Relaxed point defects in Ge4S9 (Pca21)

Each is one defect in a periodic cell, named by the atoms that it adds and removes. Nearby atoms may have rearranged, and its site needn't be the most stable one. Unless it was free, the lattice is the bulk crystal's, which may come from another functional.

One interstitial S atom (Ge32S73, charge -2), relaxed in r2SCAN+rVV10:
105
Lattice="0 13.3863 0 0 6.6931 -11.7051 -17.0895 0 0" pbc="T T T"
Ge -2.476 8.841 -11.627
S -16.186 19.036 -11.59
Ge -16.365 7.879 -11.546
Ge -7.898 18.905 -11.341
S -12.829 12.264 -11.025
S -14.667 15.374 -10.873
S -12.713 18.368 -10.863
S -6.03 11.334 -10.752
S -4.452 14.661 -10.828
S -4.34 8.061 -10.74
S -9.317 17.047 -10.668
S -14.542 8.807 -10.636
S -5.886 18.108 -10.646
S -9.455 11.764 -10.315
S -0.99 14.872 -10.211
S -0.886 8.404 -10.106
S -8.582 5.964 -9.173
S -7.425 7.434 -8.341
S -12.042 13.973 -8.158
S -11.822 10.535 -8.138
S -3.54 13.026 -8.076
S -3.132 16.51 -8.107
S -3.652 6.41 -7.973
S -12.228 7.202 -8.04
S -11.462 17.214 -8.004
S -8.795 8.904 -7.85
S -3.08 9.797 -7.898
S -15.266 12.222 -7.865
S -0.031 4.604 -7.795
S -15.277 5.538 -7.784
S -0.025 11.307 -7.767
S -6.659 14.655 -7.785
S -8.488 15.605 -7.714
Ge -11.443 12.283 -6.831
Ge -2.869 14.719 -6.819
Ge -11.415 5.622 -6.691
Ge -12.379 8.95 -6.659
Ge -12.248 15.621 -6.666
Ge -3.851 4.662 -6.641
Ge -2.935 8.009 -6.551
Ge -3.833 11.423 -6.522
S -9.324 12.343 -6.167
S -0.739 14.59 -6.194
Ge -6.001 8.964 -6.147
S -5.952 4.398 -5.962
S -0.76 7.766 -6.028
S -14.485 9.159 -5.95
S -14.382 15.743 -6.045
Ge -14.584 4.584 -5.863
Ge -14.573 11.402 -5.885
Ge -0.651 12.374 -5.878
Ge -0.696 5.55 -5.849
S -9.404 5.866 -5.823
Ge -9.189 8.11 -5.772
Ge -9.145 14.557 -5.836
Ge -5.989 15.543 -5.827
S -5.819 11.322 -5.692
S -12.731 12.297 -5.027
S -4.085 14.792 -4.965
S -2.492 4.667 -4.873
S -12.762 5.447 -4.939
S -11.068 8.972 -4.88
S -10.953 15.435 -4.857
S -4.162 8.21 -4.789
S -2.393 11.549 -4.809
S -16.208 4.954 -4.379
S -7.559 8.53 -4.398
S -16.115 12.019 -4.405
S -7.541 14.921 -4.339
S -14.066 7.072 -2.478
S -4.884 6.244 -2.274
S -14.259 10.468 -2.3
S -5.357 2.967 -2.213
S -13.981 3.62 -2.226
S -5.476 9.72 -2.219
S -4.781 12.988 -2.167
S -10.275 5.339 -2.096
S -13.477 13.757 -2.1
S -8.448 4.39 -1.991
S -1.954 7.737 -1.923
S -0.113 8.662 -1.936
S -8.303 11.575 -1.89
S -10.229 12.261 -1.867
S -1.763 1.128 -1.809
S -17 2.044 -1.825
Ge -13.541 8.733 -1.106
Ge -14.284 5.437 -0.993
Ge -5.664 7.896 -0.985
Ge -5.631 1.204 -0.856
S -11.367 8.685 -0.913
Ge -4.684 4.565 -0.823
Ge -4.699 11.245 -0.781
Ge -14.154 12.096 -0.781
Ge -13.254 2.111 -0.74
S -7.78 7.655 -0.369
Ge -10.954 10.809 -0.294
S -7.707 1.114 -0.236
S -2.563 4.38 -0.173
S -2.548 10.956 -0.234
S -11.143 2.331 -0.117
Ge -11.013 4.569 -0.12
Ge -7.826 5.446 -0.086
S -16.316 5.495 -0.09
Ge -16.505 7.732 -0.007
Ge -2.567 8.735 -0.001

One interstitial S atom (Ge32S73, charge -4), loosely relaxed in r2SCAN+rVV10:
105
Lattice="0 13.3863 0 0 6.6931 -11.7051 -17.0895 0 0" pbc="T T T"
Ge -2.598 8.684 -11.675
Ge -16.354 14.594 -11.682
Ge -2.42 15.653 -11.697
Ge -7.985 18.858 -11.68
Ge -11.159 17.88 -11.621
Ge -16.432 7.757 -11.496
S -12.749 12.066 -11.198
S -4.538 7.995 -10.81
S -6.088 11.421 -10.754
S -4.241 14.764 -10.796
S -14.526 15.38 -10.734
S -6.118 18.011 -10.75
S -13.063 18.467 -10.679
S -9.519 11.842 -10.532
S -11.096 8.248 -10.39
S -14.843 8.329 -10.218
S -0.834 15.227 -10.205
S -9.489 18.266 -10.161
S -1.158 8.043 -10.15
S -11.794 7.347 -8.686
S -11.786 10.646 -8.308
S -3.595 6.256 -8.053
S -3.07 9.67 -8.063
S -3.627 12.961 -8.11
S -12.124 13.976 -8.102
S -3.041 16.402 -8.021
S -0.058 11.226 -7.88
S -15.323 12.188 -7.865
S -6.678 7.863 -7.792
S -8.522 8.781 -7.819
S -6.769 14.614 -7.839
S -8.605 15.563 -7.764
S -11.766 17.303 -7.827
S -16.995 4.561 -7.573
S -15.148 5.468 -7.313
Ge -12.261 8.822 -7.06
Ge -11.531 12.247 -6.833
Ge -2.896 14.58 -6.757
Ge -2.869 7.897 -6.72
Ge -3.836 11.251 -6.69
Ge -3.841 4.57 -6.618
Ge -12.394 15.614 -6.596
Ge -11.841 5.822 -6.431
S -14.384 8.968 -6.27
S -5.99 4.351 -6.07
S -5.955 11.07 -6.079
S -9.395 12.319 -6.147
S -0.796 14.375 -6.08
S -0.806 7.733 -5.96
Ge -14.571 11.169 -5.98
S -9.546 5.701 -5.897
Ge -9.263 7.865 -5.875
Ge -6.072 8.829 -5.862
Ge -0.676 12.132 -5.911
Ge -9.285 14.529 -5.863
Ge -6.086 15.499 -5.888
S -14.525 15.552 -5.899
Ge -0.658 5.48 -5.657
Ge -14.619 4.354 -5.379
S -11.026 9.003 -5.157
S -4.209 8.018 -4.956
S -12.834 12.172 -5.03
S -4.217 14.684 -4.982
S -2.519 11.349 -4.901
S -2.592 4.674 -4.803
S -11.034 15.367 -4.819
S -12.696 4.877 -4.489
S -16.187 11.586 -4.46
S -7.662 8.425 -4.381
S -7.639 14.953 -4.395
S -16.339 4.858 -4.026
S -13.637 7.129 -2.376
S -5.573 3.02 -2.196
S -8.296 5.198 -2.249
S -10.074 6.235 -2.154
S -4.831 6.289 -2.177
S -5.328 9.695 -2.237
S -14.023 10.391 -2.22
S -5.061 12.979 -2.239
S -14.498 3.513 -2.146
S -1.866 1.149 -1.898
S -1.765 8.014 -1.92
S -16.984 8.899 -1.916
S -8.663 11.257 -1.909
S -13.226 13.806 -1.931
S -10.505 12.237 -1.826
S -0.032 2.142 -1.711
S -10.744 2.814 -1.503
Ge -14.302 5.371 -1.11
Ge -5.818 1.218 -0.897
Ge -5.552 7.956 -0.87
Ge -13.298 8.757 -0.898
Ge -14.185 12.196 -0.866
Ge -4.725 4.542 -0.78
Ge -4.764 11.308 -0.805
Ge -10.902 4.752 -0.618
S -16.357 12.262 -0.371
S -11.163 8.967 -0.277
S -7.909 1.017 -0.184
Ge -12.945 2.207 -0.244
S -16.329 5.705 -0.157
S -2.631 4.254 -0.141
Ge -7.832 5.688 -0.1
S -2.641 11.194 -0.138
S -7.596 7.924 -0.046

One interstitial S atom (Ge32S73, charge +1, atomic moments summing to 0.6 μB), loosely relaxed in r2SCAN+rVV10:
105
Lattice="0 13.3863 0 0 6.6931 -11.7051 -17.0895 0 0" pbc="T T T"
Ge -7.842 12.215 -11.675
Ge -16.376 14.591 -11.681
Ge -11.014 17.983 -11.673
Ge -7.823 18.894 -11.638
S -4.128 8.039 -10.911
S -4.308 14.611 -10.863
S -14.446 8.806 -10.779
S -6.011 11.304 -10.771
S -12.858 12.109 -10.811
S -12.877 18.829 -10.788
S -14.579 15.444 -10.675
S -6.006 17.996 -10.699
S -0.686 9.004 -10.487
S -9.431 11.759 -10.188
S -0.91 14.99 -10.211
S -9.437 18.469 -10.163
S -0.637 7.195 -8.673
S -3.921 6.159 -8.136
S -12.248 7.093 -8.052
S -3.228 9.636 -8.125
S -11.688 10.351 -8.06
S -3.614 12.901 -8.097
S -12.197 13.806 -8.046
S -3.084 16.354 -8.034
S -11.692 17.057 -7.993
S -6.805 7.932 -7.756
S -15.28 12.151 -7.769
S -6.748 14.558 -7.773
S -15.231 5.253 -7.735
S -8.631 8.894 -7.728
S -0.024 11.209 -7.747
S -8.571 15.521 -7.704
S -17.018 17.596 -7.734
Ge -3.157 7.81 -6.884
Ge -11.474 12.138 -6.756
Ge -2.912 14.535 -6.757
Ge -3.939 4.493 -6.652
Ge -11.475 5.481 -6.723
S -0.83 7.533 -6.662
Ge -3.841 11.221 -6.653
Ge -12.416 8.797 -6.628
Ge -12.357 15.466 -6.57
S -9.359 5.665 -6.077
S -9.361 12.273 -6.099
S -0.811 14.39 -6.061
S -14.528 9.002 -5.968
S -5.944 11.077 -5.954
S -5.998 4.26 -5.896
Ge -0.695 5.222 -5.887
Ge -9.28 7.891 -5.814
Ge -6.116 8.847 -5.815
Ge -14.604 11.241 -5.819
Ge -0.687 12.168 -5.821
Ge -9.227 14.487 -5.81
Ge -6.068 15.399 -5.799
S -14.446 15.623 -5.801
Ge -14.562 4.463 -5.739
S -4.216 7.979 -4.967
S -2.583 4.717 -4.863
S -12.732 5.383 -4.897
S -2.486 11.24 -4.888
S -12.734 12.044 -4.935
S -4.171 14.616 -4.944
S -11.102 8.717 -4.833
S -11.009 15.371 -4.808
S -16.22 5.097 -4.343
S -7.687 8.35 -4.317
S -16.183 11.767 -4.326
S -7.623 14.842 -4.307
S -5.473 2.943 -2.268
S -5.096 6.272 -2.32
S -13.408 13.843 -2.252
S -13.971 3.755 -2.234
S -13.452 7.192 -2.218
S -5.446 9.685 -2.213
S -14.05 10.44 -2.15
S -4.893 12.93 -2.224
S -1.643 1.202 -2.056
S -16.931 2.209 -2.134
S -1.758 7.92 -1.959
S -8.507 4.613 -1.926
S -10.32 5.596 -1.924
S -17.025 8.888 -1.9
S -8.487 11.268 -1.876
S -10.316 12.225 -1.896
Ge -5.573 1.193 -0.901
Ge -13.14 2.185 -0.874
Ge -4.785 4.582 -0.92
Ge -14.146 5.532 -0.904
Ge -5.662 7.902 -0.911
Ge -14.162 12.255 -0.876
Ge -13.26 8.872 -0.762
Ge -4.7 11.238 -0.791
S -2.61 4.506 -0.485
S -11.027 2.382 -0.268
Ge -16.239 1.373 -0.152
Ge -2.419 2.297 -0.25
S -16.254 5.673 -0.221
S -2.583 11.045 -0.153
S -16.286 12.524 -0.205
S -7.629 1.042 -0.08
S -7.724 7.753 -0.11
S -11.142 9.056 -0.133
Ge -10.993 4.617 -0.013
Ge -2.471 8.81 -0.019

One interstitial S atom (Ge32S73, charge -1, atomic moments summing to 0.7 μB), loosely relaxed in r2SCAN+rVV10:
105
Lattice="0 13.3863 0 0 6.6931 -11.7051 -17.0895 0 0" pbc="T T T"
Ge -2.465 8.828 -11.668
Ge -16.363 7.875 -11.586
S -16.183 19.033 -11.647
Ge -7.8 18.923 -11.317
S -12.812 12.262 -10.992
S -4.337 8.052 -10.779
S -6.009 11.339 -10.751
S -4.404 14.674 -10.842
S -14.646 15.402 -10.848
S -12.723 18.509 -10.834
S -14.553 8.8 -10.654
S -5.808 18.081 -10.659
S -9.326 17.343 -10.481
S -9.43 11.764 -10.284
S -0.968 14.887 -10.235
S -0.888 8.378 -10.142
S -8.259 6.095 -9.001
S -7.292 7.771 -8.316
S -12.094 13.985 -8.151
S -11.851 10.543 -8.116
S -3.582 12.978 -8.145
S -3.139 16.443 -8.112
S -3.675 6.325 -8.029
S -12.21 7.222 -8.039
S -3.079 9.709 -8.014
S -11.499 17.217 -7.983
S -0.024 4.579 -7.781
S -15.287 5.543 -7.774
S -8.84 9.022 -7.773
S -0.049 11.266 -7.783
S -15.311 12.221 -7.839
S -6.714 14.639 -7.792
S -8.536 15.603 -7.719
Ge -11.494 12.305 -6.818
Ge -2.91 14.642 -6.835
Ge -3.852 4.596 -6.652
Ge -11.437 5.629 -6.686
Ge -2.931 7.936 -6.663
Ge -3.843 11.327 -6.661
Ge -12.417 8.954 -6.647
Ge -12.301 15.623 -6.65
S -0.794 14.512 -6.174
S -9.377 12.361 -6.148
S -5.952 4.376 -5.962
S -0.801 7.742 -6.028
Ge -6.05 8.858 -6.019
S -5.923 11.181 -6.001
S -14.428 15.759 -6.025
S -14.517 9.14 -5.944
Ge -14.624 11.382 -5.867
Ge -0.707 12.294 -5.885
Ge -14.6 4.6 -5.846
Ge -0.703 5.519 -5.841
S -9.418 5.871 -5.8
Ge -9.201 14.576 -5.831
Ge -6.029 15.521 -5.838
Ge -9.268 8.105 -5.742
S -12.789 12.302 -5.019
S -4.147 14.704 -4.996
S -2.506 4.632 -4.879
S -12.768 5.457 -4.929
S -4.192 8.11 -4.883
S -2.496 11.442 -4.882
S -11.114 8.991 -4.849
S -11.001 15.457 -4.843
S -16.209 5.01 -4.355
S -7.608 8.525 -4.37
S -16.2 11.92 -4.385
S -7.586 14.938 -4.344
S -13.899 7.112 -2.419
S -4.887 6.233 -2.276
S -14.168 10.468 -2.281
S -5.401 2.955 -2.221
S -13.956 3.645 -2.225
S -5.433 9.691 -2.245
S -4.776 12.971 -2.208
S -10.281 5.368 -2.058
S -13.469 13.786 -2.131
S -8.447 4.431 -1.968
S -1.89 7.727 -1.955
S -0.058 8.674 -1.961
S -1.755 1.126 -1.853
S -17.001 2.058 -1.858
S -8.262 11.489 -1.828
S -10.153 12.265 -1.848
Ge -14.243 5.455 -0.978
Ge -5.639 7.888 -0.975
Ge -13.441 8.775 -1.025
Ge -5.622 1.176 -0.885
Ge -4.684 4.545 -0.834
Ge -4.653 11.231 -0.822
Ge -14.138 12.131 -0.804
Ge -13.252 2.123 -0.748
S -11.266 8.765 -0.708
S -7.754 7.69 -0.331
S -2.501 10.958 -0.298
S -7.713 1.086 -0.239
S -2.557 4.367 -0.209
Ge -10.952 10.941 -0.212
S -11.146 2.334 -0.097
Ge -10.997 4.569 -0.084
S -16.29 5.526 -0.12
Ge -7.814 5.471 -0.062
Ge -16.466 7.759 -0.016
Ge -2.525 8.736 -0.043

One interstitial S atom (Ge32S73, charge -3, atomic moments summing to 0.6 μB), loosely relaxed in r2SCAN+rVV10:
105
Lattice="0 13.3863 0 0 6.6931 -11.7051 -17.0895 0 0" pbc="T T T"
Ge -2.576 8.728 -11.7
Ge -16.373 14.6 -11.681
Ge -2.441 15.642 -11.69
Ge -7.971 18.866 -11.664
Ge -16.428 7.839 -11.601
Ge -11.139 17.89 -11.614
S -12.774 12.064 -11.11
S -4.483 7.989 -10.81
S -4.264 14.754 -10.789
S -6.081 11.392 -10.743
S -14.541 15.377 -10.722
S -6.115 18.014 -10.73
S -13.061 18.487 -10.688
S -9.506 11.788 -10.491
S -11.241 8.325 -10.411
S -14.782 8.553 -10.424
S -1.087 8.12 -10.193
S -0.856 15.194 -10.199
S -9.495 18.321 -10.143
S -11.892 7.378 -8.715
S -11.773 10.668 -8.289
S -3.029 9.648 -8.051
S -3.611 12.932 -8.118
S -12.107 13.984 -8.101
S -3.569 6.242 -8.044
S -3.047 16.378 -8.027
S -0.051 11.221 -7.873
S -15.324 12.198 -7.863
S -6.658 7.828 -7.8
S -8.505 8.74 -7.836
S -6.769 14.602 -7.84
S -8.596 15.566 -7.763
S -11.785 17.311 -7.832
S -17.016 4.545 -7.588
S -15.172 5.453 -7.358
Ge -12.262 8.854 -7.052
Ge -11.517 12.268 -6.817
Ge -2.895 14.555 -6.763
Ge -2.861 7.879 -6.702
Ge -3.822 11.23 -6.69
Ge -3.842 4.546 -6.625
Ge -12.391 15.616 -6.6
Ge -11.835 5.83 -6.443
S -14.384 8.977 -6.274
S -5.984 4.339 -6.069
S -5.947 11.049 -6.102
S -9.393 12.338 -6.121
S -0.797 14.363 -6.074
Ge -14.565 11.182 -5.983
S -9.551 5.69 -5.883
S -0.803 7.688 -5.91
Ge -9.245 7.848 -5.881
Ge -6.06 8.81 -5.874
Ge -0.676 12.124 -5.903
Ge -9.272 14.548 -5.857
Ge -6.078 15.485 -5.891
S -14.52 15.554 -5.897
Ge -0.683 5.442 -5.668
Ge -14.624 4.359 -5.423
S -11.008 8.996 -5.17
S -12.826 12.172 -5.021
S -4.219 14.649 -4.99
S -4.202 8.01 -4.943
S -2.515 11.337 -4.893
S -2.59 4.629 -4.801
S -11.031 15.382 -4.826
S -12.724 4.906 -4.501
S -16.175 11.582 -4.458
S -7.65 8.404 -4.388
S -7.63 14.964 -4.387
S -16.34 4.878 -4.062
S -13.598 7.116 -2.338
S -5.549 3.012 -2.196
S -8.343 5.111 -2.206
S -4.863 6.289 -2.185
S -5.357 9.693 -2.223
S -14.016 10.39 -2.21
S -5.057 12.969 -2.232
S -10.102 6.186 -2.124
S -14.402 3.477 -2.029
S -13.251 13.816 -1.968
S -1.874 1.186 -1.939
S -1.779 8.02 -1.92
S -17.005 8.916 -1.905
S -8.642 11.252 -1.893
S -0.04 2.174 -1.809
S -10.478 12.221 -1.829
S -10.855 2.822 -1.489
Ge -14.291 5.393 -1.045
Ge -5.782 1.217 -0.89
Ge -5.571 7.948 -0.865
Ge -13.292 8.761 -0.866
Ge -14.188 12.184 -0.865
Ge -4.73 4.552 -0.785
Ge -4.769 11.299 -0.793
Ge -10.931 4.773 -0.539
Ge -12.958 2.141 -0.365
S -16.347 12.321 -0.349
S -7.873 1.026 -0.17
S -16.343 5.705 -0.175
S -11.163 8.976 -0.235
S -2.631 4.291 -0.144
Ge -7.829 5.654 -0.079
S -7.621 7.89 -0.052
S -2.648 11.184 -0.124

Ge in place of one S atom (Ge33S71, charge +2), loosely relaxed in r2SCAN+rVV10:
104
Lattice="0 13.3863 0 0 6.6931 -11.7051 -17.0895 0 0" pbc="T T T"
Ge -16.39 7.886 -11.603
Ge -2.521 8.676 -11.646
Ge -16.484 14.559 -11.475
S -2.606 17.949 -11.495
Ge -2.159 15.686 -11.427
S -12.844 12.196 -10.9
S -3.968 14.52 -10.944
S -12.88 18.763 -10.903
S -4.394 7.881 -10.81
S -5.974 11.33 -10.805
S -14.646 15.598 -10.826
S -6.084 17.787 -10.796
S -14.548 8.641 -10.666
S -9.397 11.877 -10.338
S -9.469 18.276 -10.27
S -0.926 8.231 -10.15
S -0.777 15.073 -9.805
S -3.66 6.202 -8.096
S -12.22 7.118 -8.088
S -3.132 9.648 -8.071
S -11.676 10.392 -8.108
S -3.646 12.902 -8.074
S -12.207 13.832 -8.134
S -3.21 16.324 -8.054
S -11.689 17.097 -8.082
S -0.067 4.506 -7.77
S -15.327 5.46 -7.797
S -6.801 7.88 -7.812
S -8.623 8.85 -7.768
S -0.051 11.215 -7.77
S -15.324 12.195 -7.788
S -6.769 14.613 -7.807
S -8.599 15.566 -7.782
Ge -11.487 5.485 -6.757
Ge -2.941 7.849 -6.781
Ge -11.476 12.191 -6.818
Ge -12.389 8.831 -6.674
Ge -3.879 11.208 -6.653
Ge -2.972 14.55 -6.738
Ge -12.407 15.51 -6.681
Ge -3.881 4.534 -6.634
S -9.384 5.649 -6.073
S -0.838 7.703 -6.095
S -9.372 12.34 -6.141
S -5.984 4.358 -5.957
S -14.512 9.029 -6.018
S -5.976 11.022 -5.985
S -0.872 14.412 -6.013
S -14.524 15.686 -6.026
Ge -14.63 4.534 -5.86
Ge -6.108 8.781 -5.873
Ge -14.595 11.259 -5.875
Ge -0.731 12.189 -5.859
Ge -9.275 14.562 -5.879
Ge -0.728 5.479 -5.849
Ge -9.268 7.874 -5.836
Ge -6.11 15.504 -5.848
S -12.779 5.366 -4.958
S -4.258 7.903 -5.003
S -12.749 12.115 -4.998
S -2.527 4.596 -4.874
S -11.085 8.744 -4.875
S -2.515 11.272 -4.877
S -4.258 14.65 -4.947
S -11.084 15.418 -4.895
S -16.22 5.03 -4.366
S -16.202 11.79 -4.37
S -7.693 14.979 -4.366
S -7.66 8.296 -4.349
S -5.536 2.88 -2.25
S -4.758 6.116 -2.348
S -13.712 7.141 -2.337
S -4.805 9.56 -2.271
S -14.019 10.418 -2.348
S -13.571 13.888 -2.281
S -4.88 12.866 -2.238
S -14.21 3.687 -2.146
S -10.3 5.522 -2.062
S -8.475 4.569 -2.023
S -8.518 11.147 -2.003
S -10.333 12.113 -2.005
S -17.04 1.91 -1.933
S -1.755 14.284 -1.866
Ge -0.97 11.679 -1.729
S -0.733 8.723 -1.445
Ge -5.325 7.795 -1.012
Ge -14.105 12.16 -1.018
Ge -5.675 1.116 -0.927
Ge -4.693 4.439 -0.898
Ge -14.238 5.53 -0.903
Ge -13.343 8.814 -0.931
Ge -13.274 2.168 -0.806
Ge -4.703 11.205 -0.795
S -2.534 4.159 -0.366
S -7.446 7.774 -0.328
S -11.227 8.928 -0.275
S -7.744 0.899 -0.181
S -11.153 2.39 -0.22
Ge -10.991 4.647 -0.109
Ge -7.763 5.552 -0.114
S -16.314 5.678 -0.084
Ge -11.038 11.152 -0.091
S -16.263 12.266 -0.095
Ge -7.88 12.055 -0.045

Ge in place of one S atom (Ge33S71, charge -2), loosely relaxed in r2SCAN+rVV10:
104
Lattice="0 13.3863 0 0 6.6931 -11.7051 -17.0895 0 0" pbc="T T T"
Ge -10.983 11.225 -11.65
Ge -11.076 18.043 -11.65
Ge -7.813 12.213 -11.62
Ge -7.85 18.916 -11.597
S -4.231 14.741 -10.993
S -4.346 8.004 -10.827
S -14.591 8.851 -10.777
S -12.817 12.091 -10.781
S -12.949 18.893 -10.79
S -6.017 11.274 -10.705
S -14.635 15.398 -10.61
S -6.15 18.081 -10.567
S -0.963 14.608 -10.357
S -0.904 8.454 -10.254
S -9.558 18.634 -10.155
S -9.403 11.672 -10.145
S -3.665 12.949 -8.16
S -12.195 7.193 -8.059
S -12.217 13.88 -8.085
S -3.131 16.418 -8.139
S -3.718 6.299 -8.037
S -3.126 9.687 -8.04
S -11.68 10.426 -8.041
S -11.676 17.142 -8.043
S -0.024 11.21 -7.762
S -15.282 12.16 -7.813
S -6.761 14.651 -7.82
S -8.583 15.622 -7.774
S -0.044 4.521 -7.728
S -15.312 5.491 -7.749
S -6.738 7.946 -7.704
S -8.572 8.897 -7.727
Ge -2.947 14.611 -6.858
Ge -11.482 12.238 -6.771
Ge -3.852 4.55 -6.666
Ge -11.477 5.546 -6.742
Ge -2.963 7.916 -6.701
Ge -3.842 11.299 -6.669
Ge -12.397 8.872 -6.606
Ge -12.391 15.565 -6.635
S -0.831 14.462 -6.187
S -0.833 7.721 -6.093
S -9.37 12.397 -6.119
S -5.954 4.359 -5.974
S -9.378 5.711 -6.04
S -5.948 11.123 -5.982
S -14.506 9.067 -5.932
Ge -0.701 12.25 -5.879
Ge -9.236 14.62 -5.862
Ge -6.063 15.511 -5.856
S -14.489 15.752 -5.931
Ge -14.622 4.604 -5.799
Ge -0.722 5.502 -5.808
Ge -9.24 7.938 -5.801
Ge -6.061 8.891 -5.762
Ge -14.614 11.309 -5.836
S -12.745 12.134 -4.953
S -4.195 14.651 -5.02
S -2.537 4.624 -4.869
S -12.769 5.484 -4.941
S -4.188 8.094 -4.862
S -2.503 11.402 -4.888
S -11.044 15.467 -4.864
S -11.064 8.787 -4.83
S -16.184 11.91 -4.369
S -7.641 14.999 -4.362
S -16.209 5.097 -4.307
S -7.675 8.409 -4.291
Ge -0.161 8.756 -2.517
S -13.8 3.774 -2.254
S -5.225 6.222 -2.256
S -13.491 13.864 -2.251
S -5.428 2.956 -2.236
S -1.809 7.082 -2.189
S -4.899 12.89 -2.199
S -13.449 7.213 -2.141
S -5.657 9.804 -2.104
S -14.028 10.428 -2.132
S -1.818 1.212 -1.96
S -0.007 2.216 -1.981
S -8.476 4.584 -1.867
S -10.325 5.495 -1.864
S -10.374 12.193 -1.902
S -8.55 11.213 -1.807
S -1.612 10.242 -1.344
Ge -5.619 1.125 -0.958
Ge -14.121 5.501 -0.875
Ge -5.703 7.972 -0.935
Ge -14.215 12.248 -0.891
Ge -13.228 2.168 -0.832
Ge -4.772 4.569 -0.847
Ge -13.314 8.885 -0.647
Ge -4.42 11.197 -0.542
Ge -2.291 8.33 -0.416
S -7.729 1.054 -0.255
S -2.636 4.399 -0.236
Ge -16.387 7.873 -0.173
S -16.317 12.463 -0.223
S -11.124 2.294 -0.127
S -16.151 5.568 -0.122
S -11.181 9.111 -0.052
Ge -16.409 1.304 -0.042
Ge -2.531 2.171 -0.036
S -7.733 7.736 0

Ge in place of one S atom (Ge33S71, charge +1, atomic moments summing to 0.7 μB), loosely relaxed in r2SCAN+rVV10:
104
Lattice="0 13.3863 0 0 6.6931 -11.7051 -17.0895 0 0" pbc="T T T"
Ge -16.444 7.836 -11.67
Ge -2.543 8.722 -11.649
Ge -16.426 14.706 -11.619
S -2.56 17.751 -11.643
S -12.945 12.088 -10.876
S -12.795 18.866 -10.923
S -4.412 7.923 -10.784
S -4.292 14.654 -10.758
S -14.562 15.553 -10.768
S -14.612 8.637 -10.726
S -6.081 11.269 -10.737
S -6.001 17.938 -10.72
S -9.495 11.776 -10.269
S -0.944 8.188 -10.175
S -9.406 18.354 -10.23
S -0.91 14.935 -10.099
S -12.202 13.836 -8.152
S -3.678 6.199 -8.09
S -12.21 7.128 -8.096
S -3.144 9.641 -8.055
S -11.675 10.387 -8.102
S -3.635 12.898 -8.062
S -11.674 17.1 -8.095
S -3.143 16.335 -8.041
S -0.064 4.474 -7.788
S -15.33 5.444 -7.824
S -6.775 7.903 -7.784
S -8.597 8.87 -7.751
S -15.332 12.182 -7.789
S -6.764 14.611 -7.808
S -8.588 15.576 -7.785
S -0.057 11.2 -7.735
Ge -11.482 5.489 -6.772
Ge -2.948 7.838 -6.771
Ge -11.468 12.198 -6.833
Ge -12.385 8.828 -6.667
Ge -2.955 14.552 -6.735
Ge -12.398 15.514 -6.697
Ge -3.87 4.523 -6.633
Ge -3.862 11.209 -6.635
S -9.361 12.35 -6.164
S -9.38 5.656 -6.084
S -0.832 7.688 -6.127
S -5.976 4.348 -5.962
S -14.5 9.023 -6.001
S -0.855 14.407 -6.013
S -14.513 15.688 -6.039
Ge -14.63 4.538 -5.882
Ge -0.727 5.467 -5.871
S -5.957 11.029 -5.943
Ge -14.585 11.255 -5.88
Ge -9.263 14.572 -5.883
Ge -9.256 7.88 -5.834
Ge -6.085 8.79 -5.832
Ge -0.719 12.187 -5.824
Ge -6.099 15.498 -5.847
S -12.777 5.369 -4.979
S -4.23 7.918 -4.968
S -12.737 12.123 -5.013
S -2.525 4.613 -4.865
S -11.073 8.748 -4.874
S -2.508 11.276 -4.851
S -4.252 14.643 -4.948
S -11.08 15.418 -4.907
S -16.212 5.042 -4.389
S -16.162 11.797 -4.359
S -7.686 14.981 -4.365
S -7.661 8.29 -4.333
S -13.449 7.153 -2.314
S -13.849 10.412 -2.313
S -13.637 13.883 -2.32
S -5.46 2.917 -2.221
S -14.154 3.708 -2.215
S -4.848 6.187 -2.205
S -5.193 9.584 -2.196
S -4.844 12.888 -2.228
S -8.536 4.515 -1.957
S -10.357 5.484 -2.003
S -10.248 12.066 -1.998
S -0.03 1.954 -1.941
S -8.423 11.116 -1.94
S -1.871 14.4 -1.87
S -0.201 8.989 -1.766
Ge -0.825 11.354 -1.8
Ge -14.215 5.552 -0.975
Ge -14.072 12.161 -1.009
Ge -5.647 1.134 -0.921
Ge -5.544 7.822 -0.854
Ge -13.241 8.818 -0.858
Ge -13.325 2.154 -0.847
Ge -4.734 4.479 -0.797
Ge -4.667 11.215 -0.783
S -7.749 0.944 -0.254
S -16.326 5.818 -0.347
S -7.683 7.714 -0.251
S -11.209 2.332 -0.224
S -2.604 4.247 -0.168
Ge -11.067 4.58 -0.066
Ge -2.362 8.679 -0.077
S -11.153 8.967 -0.132
S -16.216 12.213 -0.109
Ge -7.863 5.49 -0.033
Ge -10.962 11.194 -0.05
Ge -7.809 12.108 -0.01
